Relaxed crystal structures

KPb2Cl5 (I4/mcm), relaxed in r2SCAN+rVV10:
{"group": "I4/mcm", "cell": {"a": 8.002, "c": 13.379}, "sites": [["K", "4a", 0, 0, 0.25], ["Pb", "8h", 0.1622, 0.6622, 0], ["Cl", "4c", 0, 0, 0], ["Cl", "16l", 0.1568, 0.6568, 0.3607]]}

KSr2Cl5 (I4/mcm), relaxed in r2SCAN+rVV10:
{"group": "I4/mcm", "cell": {"a": 8.085, "c": 13.105}, "sites": [["K", "4a", 0, 0, 0.25], ["Sr", "8h", 0.1576, 0.6576, 0], ["Cl", "4c", 0, 0, 0], ["Cl", "16l", 0.1475, 0.6475, 0.3636]]}

Pb2InCl5 (I4/mcm), relaxed in r2SCAN+rVV10:
{"group": "I4/mcm", "cell": {"a": 8.027, "c": 13.365}, "sites": [["In", "4a", 0, 0, 0.25], ["Pb", "8h", 0.1627, 0.6627, 0], ["Cl", "4c", 0, 0, 0], ["Cl", "16l", 0.155, 0.655, 0.3614]]}

KGe2Br5 (I4/mcm), relaxed in r2SCAN+rVV10:
{"group": "I4/mcm", "cell": {"a": 8.204, "c": 13.986}, "sites": [["K", "4a", 0, 0, 0.25], ["Ge", "8h", 0.2045, 0.7045, 0], ["Br", "4c", 0, 0, 0], ["Br", "16l", 0.1573, 0.6573, 0.3634]]}

CsPb2Cl4F (I4/mcm), relaxed in r2SCAN+rVV10:
{"group": "I4/mcm", "cell": {"a": 7.61, "c": 15.433}, "sites": [["Cs", "4a", 0, 0, 0.25], ["Pb", "8h", 0.1701, 0.6701, 0], ["F", "4c", 0, 0, 0], ["Cl", "16l", 0.1546, 0.6546, 0.3742]]}

RbPb2Cl5 (I4/mcm), relaxed in PBEsol:
{"group": "I4/mcm", "cell": {"a": 7.983, "c": 14.108}, "sites": [["Rb", "4a", 0, 0, 0.25], ["Pb", "8h", 0.1627, 0.6627, 0], ["Cl", "4c", 0, 0, 0], ["Cl", "16l", 0.1547, 0.6547, 0.3691]]}
